Relaxed crystal structures

Cu3Fe4ThO12 (Im-3), relaxed in r2SCAN+U:
{"group": "Im-3", "cell": {"a": 7.432}, "sites": [["Th", "2a", 0, 0, 0], ["Cu", "6b", 0, 0.5, 0.5], ["Fe", "8c", 0.25, 0.25, 0.25], ["O", "24g", 0, 0.1666, 0.3054]]}
